Relaxed point defects in Cd3ZnSe4 (P-43m)

Each is one defect in a periodic cell, named by the atoms that it adds and removes. Nearby atoms may have rearranged, and its site needn't be the most stable one. Unless it was free, the lattice is the bulk crystal's, which may come from another functional.

One Cd vacancy (Cd17Se24Zn6), relaxed in r2SCAN+rVV10:
47
Lattice="-5.984 -5.984 5.984 -5.984 5.984 5.984 -5.984 0 -11.968" pbc="T T T"
Cd -8.877 -0.002 -9.037
Se -6.764 1.378 -8.05
Cd -8.674 -2.617 -6.249
Zn -5.761 -0.019 -6.186
Cd -9.278 3.371 -5.719
Se -7.309 -1.204 -4.595
Se -10.465 1.367 -4.625
Se -4.513 1.458 -4.642
Se -13.203 -1.534 -4.393
Se -11.187 -4.603 -3.925
Cd -6.02 -2.963 -3.05
Cd -2.991 0.054 -2.994
Cd -11.966 2.831 -2.993
Cd -5.987 2.937 -3.023
Cd -9.044 -0.056 -2.854
Se -10.736 -1.535 -1.59
Se -4.582 -1.399 -1.456
Se -13.469 1.367 -1.361
Se -7.347 1.362 -1.408
Se -10.436 4.314 -1.413
Cd -9.043 -2.822 -0.103
Zn -11.845 -0.044 -0.079
Zn -5.922 0.003 0.073
Cd -8.848 2.872 0.114
Zn -0.222 -0.024 0.201
Se -7.373 -1.447 1.431
Se -10.558 1.389 1.447
Se -13.372 -1.344 1.458
Se -4.503 1.479 1.452
Se -7.385 4.581 1.454
Cd -5.979 -3.045 3.023
Cd -8.976 -0.059 2.991
Cd -15.06 -0.001 3.049
Cd -5.945 3.019 3.049
Se -4.578 -1.344 4.529
Se -7.392 1.388 4.536
Se -13.447 1.477 4.529
Se -7.452 -4.529 4.641
Se -10.579 -1.447 4.553
Zn -12.03 0.001 5.911
Cd -9.103 2.873 5.865
Cd -8.905 -2.822 6.081
Zn -6.108 -0.045 6.064
Se -10.606 1.366 7.388
Se -7.517 4.311 7.397
Cd -8.909 -0.05 8.835
Se -10.642 -1.204 10.575

One Cd vacancy (Cd17Se24Zn6, charge +2), relaxed in r2SCAN+rVV10:
47
Lattice="-5.984 -5.984 5.984 -5.984 5.984 5.984 -5.984 0 -11.968" pbc="T T T"
Cd -8.814 0.044 -8.948
Se -7.134 1.52 -7.567
Se -10.486 -1.314 -7.374
Cd -8.77 3.032 -6.187
Zn -6.024 0.013 -6.02
Zn -11.907 -5.955 -5.937
Zn -11.756 0.129 -5.865
Cd -9.177 -2.959 -5.786
Se -7.416 -1.407 -4.551
Se -10.391 1.668 -4.592
Se -4.637 1.434 -4.517
Se -10.83 -4.434 -4.389
Se -12.698 -1.288 -3.916
Cd -9.021 0.03 -3.056
Cd -2.993 -0.024 -2.993
Cd -11.966 3.1 -2.999
Cd -14.916 0.039 -2.932
Se -11.249 -1.293 -2.069
Se -4.563 -1.469 -1.45
Se -16.516 -1.399 -1.429
Se -7.42 1.361 -1.436
Se -13.536 1.672 -1.393
Se -10.526 4.565 -1.362
Zn -12.181 0.127 -0.119
Zn -5.998 -0.082 -0.033
Cd -8.958 2.947 -0.002
Cd -8.669 -3.412 0.247
Se -10.555 1.306 1.316
Se -7.432 -1.463 1.403
Se -13.448 -1.313 1.393
Se -7.411 4.511 1.45
Se -4.646 1.301 1.526
Cd -15.128 0.053 2.943
Cd -11.917 2.949 2.911
Cd -12.067 -2.917 2.982
Cd -5.882 -2.917 3.003
Cd -8.974 -0.025 2.99
Cd -6.029 2.96 3.077
Se -7.327 -4.555 4.517
Se -13.308 1.296 4.457
Se -10.52 -1.459 4.581
Se -7.395 1.306 4.665
Cd -9.279 -3.409 5.731
Zn -11.959 -0.085 6.019
Cd -8.995 2.946 5.977
Se -7.42 4.565 7.335
Se -10.535 1.363 7.415

One Cd vacancy (Cd17Se24Zn6, charge +4), relaxed in r2SCAN+rVV10:
47
Lattice="-5.984 -5.984 5.984 -5.984 5.984 5.984 -5.984 0 -11.968" pbc="T T T"
Se -6.821 1.322 -7.971
Cd -8.648 -2.532 -6.208
Zn -5.691 -0.011 -6.115
Zn -11.804 0.069 -5.889
Cd -9.248 3.498 -5.842
Se -7.202 -1.231 -4.569
Se -10.348 1.521 -4.642
Se -4.57 1.51 -4.602
Se -11.404 -4.571 -3.862
Se -12.58 -1.37 -3.851
Cd -11.926 2.943 -3.054
Cd -14.908 -0.081 -2.974
Cd -8.951 -0.013 -3.003
Cd -3.018 0.019 -2.998
Cd -6.112 2.991 -3.034
Se -11.136 -1.304 -2.002
Se -10.419 4.406 -1.466
Se -4.55 -1.447 -1.448
Se -7.366 1.319 -1.416
Se -13.484 1.519 -1.436
Zn -12.075 0.11 -0.079
Zn -5.938 -0.075 0.018
Cd -8.865 2.893 0.03
Cd -8.62 -3.26 0.228
Zn -0.38 0.014 0.165
Se -10.497 1.298 1.328
Se -13.414 -1.253 1.43
Se -7.318 -1.455 1.474
Se -4.664 1.405 1.549
Se -7.431 4.552 1.456
Cd -11.842 2.964 2.882
Cd -5.863 -3.088 2.981
Cd -8.944 -0.07 2.988
Cd -2.991 -0.007 2.964
Cd -15.072 0.123 3.027
Cd -6.098 2.997 3.115
Se -10.616 -1.421 4.49
Se -13.299 1.398 4.45
Se -7.443 -4.482 4.583
Se -4.596 -1.39 4.575
Se -7.391 1.269 4.667
Cd -9.382 -3.272 5.731
Cd -9.077 2.848 5.898
Zn -12.011 -0.089 5.97
Se -10.517 1.251 7.391
Se -7.569 4.361 7.422
Se -10.774 -1.16 10.563

One Cd vacancy (Cd17Se24Zn6, charge +1, atomic moments summing to 0.6 μB), loosely relaxed in r2SCAN+rVV10:
47
Lattice="-5.984 -5.984 5.984 -5.984 5.984 5.984 -5.984 0 -11.968" pbc="T T T"
Cd -8.819 0.027 -8.919
Se -7.148 1.519 -7.573
Se -10.521 -1.307 -7.362
Cd -8.752 3.036 -6.182
Zn -6.051 0.006 -6.037
Cd -9.196 -2.959 -5.788
Zn -11.784 0.138 -5.827
Se -10.388 1.684 -4.602
Se -7.435 -1.403 -4.545
Se -4.638 1.419 -4.521
Se -10.816 -4.446 -4.386
Se -12.728 -1.318 -3.93
Cd -9.062 0.03 -3.049
Cd -2.99 -0.027 -2.992
Cd -11.963 3.089 -2.996
Cd -14.879 0.044 -2.936
Se -11.236 -1.325 -2.069
Se -4.561 -1.473 -1.448
Se -16.498 -1.397 -1.439
Se -7.426 1.362 -1.447
Se -13.537 1.689 -1.383
Se -10.519 4.566 -1.366
Zn -12.154 0.136 -0.155
Zn -5.995 -0.07 -0.04
Cd -8.964 2.947 -0.007
Zn -17.872 0.021 0.053
Cd -8.688 -3.406 0.234
Se -10.548 1.316 1.329
Se -7.436 -1.464 1.395
Se -13.407 -1.309 1.383
Se -7.408 4.507 1.449
Se -4.64 1.299 1.524
Cd -15.123 0.038 2.914
Cd -11.934 2.959 2.905
Cd -12.064 -2.92 2.978
Cd -5.884 -2.916 3.008
Cd -8.973 -0.019 2.992
Cd -6.012 2.966 3.083
Se -7.329 -4.56 4.518
Se -13.315 1.297 4.458
Se -10.515 -1.462 4.591
Se -7.399 1.318 4.654
Cd -9.259 -3.401 5.753
Zn -11.96 -0.072 6.023
Cd -8.986 2.949 5.986
Se -7.421 4.566 7.341
Se -10.531 1.367 7.426

One Cd vacancy (Cd17Se24Zn6, charge +3, atomic moments summing to 0.7 μB), relaxed in r2SCAN+rVV10:
47
Lattice="-5.984 -5.984 5.984 -5.984 5.984 5.984 -5.984 0 -11.968" pbc="T T T"
Cd -8.939 -0.031 -8.995
Se -6.821 1.344 -7.991
Cd -8.694 -2.517 -6.176
Zn -5.749 -0.035 -6.161
Cd -9.203 3.504 -5.862
Zn -11.83 0.095 -5.824
Se -7.233 -1.222 -4.551
Se -4.588 1.477 -4.617
Se -10.326 1.554 -4.643
Se -11.329 -4.598 -3.873
Se -12.652 -1.344 -3.862
Cd -14.897 -0.03 -2.975
Cd -8.991 0.005 -2.98
Cd -3.015 0.016 -3.003
Cd -11.925 2.946 -3.05
Cd -6.103 2.995 -3.049
Se -11.14 -1.328 -2.018
Se -4.557 -1.449 -1.46
Se -7.36 1.327 -1.427
Se -13.501 1.561 -1.415
Se -10.412 4.375 -1.439
Zn -12.043 0.121 -0.142
Zn -5.937 -0.068 0.01
Cd -8.846 2.881 0.056
Cd -8.645 -3.279 0.212
Zn -0.322 -0.001 0.192
Se -10.497 1.294 1.337
Se -13.377 -1.241 1.41
Se -7.338 -1.462 1.451
Se -7.415 4.546 1.467
Se -4.654 1.386 1.56
Cd -11.862 2.966 2.864
Cd -5.878 -3.064 2.995
Cd -8.943 -0.07 2.993
Cd -15.078 0.067 3.026
Cd -6.076 2.993 3.133
Se -13.309 1.388 4.441
Se -10.608 -1.432 4.506
Se -7.43 -4.503 4.596
Se -4.619 -1.353 4.59
Se -7.394 1.273 4.663
Cd -9.373 -3.293 5.742
Cd -9.093 2.845 5.888
Zn -12.013 -0.076 5.975
Se -10.538 1.276 7.399
Se -7.565 4.348 7.403
Se -10.742 -1.164 10.553

One Cd vacancy (Cd35Se48Zn12, charge -2), relaxed in r2SCAN+rVV10:
95
Lattice="5.984 11.968 5.984 5.984 5.984 -11.968 -5.984 11.968 -5.984" pbc="T T T"
Se 1.207 19.51 -16.392
Cd 2.866 18.041 -15.059
Cd 0.002 14.984 -14.962
Cd 2.982 11.971 -14.944
Se 1.426 16.534 -13.389
Se 4.488 19.369 -13.395
Se 4.519 25.312 -13.407
Cd 2.858 21.029 -12.074
Zn 0.027 11.952 -11.955
Cd 2.977 14.947 -11.982
Cd -2.981 14.964 -11.973
Zn -0.079 18.009 -12.044
Zn 5.927 17.962 -11.999
Zn 5.958 23.919 -11.977
Cd 3.126 9.061 -11.864
Zn 5.898 11.876 -11.892
Se 1.423 19.361 -10.565
Se 7.379 19.366 -10.56
Se 4.534 22.48 -10.574
Se 7.392 25.342 -10.556
Se 1.451 13.352 -10.519
Se -1.403 16.523 -10.548
Se 4.552 16.52 -10.541
Se 4.78 10.385 -10.384
Cd 3.124 11.868 -9.06
Cd 0.066 8.973 -8.965
Cd -2.984 11.965 -8.955
Cd 0.004 14.932 -8.967
Cd 5.977 14.923 -8.974
Cd 2.985 17.971 -8.977
Cd 8.967 17.976 -8.962
Cd 5.977 20.953 -8.97
Cd 3.004 23.938 -8.989
Cd 3.128 6.081 -8.887
Cd 8.831 11.868 -8.891
Se 7.181 10.386 -7.563
Se 4.782 7.547 -7.549
Se 1.486 10.546 -7.401
Se -1.434 13.393 -7.368
Se 4.561 13.372 -7.389
Se 1.411 16.534 -7.396
Se 7.403 16.52 -7.404
Se 4.578 19.364 -7.381
Se 10.546 19.357 -7.386
Se 1.424 22.511 -7.41
Se 7.432 22.481 -7.377
Se 4.582 25.341 -7.401
Cd 3.12 8.882 -6.085
Zn 6.062 11.879 -6.058
Zn 0.021 5.978 -5.976
Cd -2.988 8.98 -5.977
Zn 0.025 11.939 -6.005
Cd 3 14.953 -5.99
Cd 8.985 14.951 -5.971
Zn -0.056 17.912 -5.963
Cd 2.99 20.941 -5.972
Zn -5.902 12.02 -5.91
Cd -3.119 14.858 -5.894
Zn 6.039 17.969 -5.944
Se 1.445 7.426 -4.592
Se 4.556 10.549 -4.572
Se -1.439 10.573 -4.553
Se 1.404 13.4 -4.557
Se 7.396 13.37 -4.574
Se -1.502 16.523 -4.559
Se 4.571 16.541 -4.556
Se 10.543 16.532 -4.569
Se 1.395 19.361 -4.566
Se 7.476 19.377 -4.551
Se 4.574 22.502 -4.545
Cd 2.982 5.971 -3.002
Cd -0.009 8.973 -3.011
Cd 5.985 8.968 -3.028
Cd 2.992 11.965 -3.007
Cd -0.076 14.953 -2.997
Cd 6.014 14.972 -2.99
Cd 2.989 17.964 -2.984
Cd -0.038 20.926 -2.98
Cd 0 2.988 -2.949
Se 1.427 4.567 -1.41
Se -1.407 7.389 -1.415
Se 4.561 7.406 -1.427
Se 1.406 10.555 -1.424
Se 4.571 13.395 -1.422
Se 1.405 16.517 -1.436
Se 7.442 16.557 -1.437
Se 4.578 19.375 -1.417
Se 1.408 22.5 -1.423
Cd 2.973 8.964 0.004
Zn 5.993 11.97 0.007
Cd 2.984 14.961 0.003
Se 1.412 7.388 1.41
Se 4.55 10.553 1.421
Se 7.411 13.392 1.428
Se 4.565 16.527 1.428
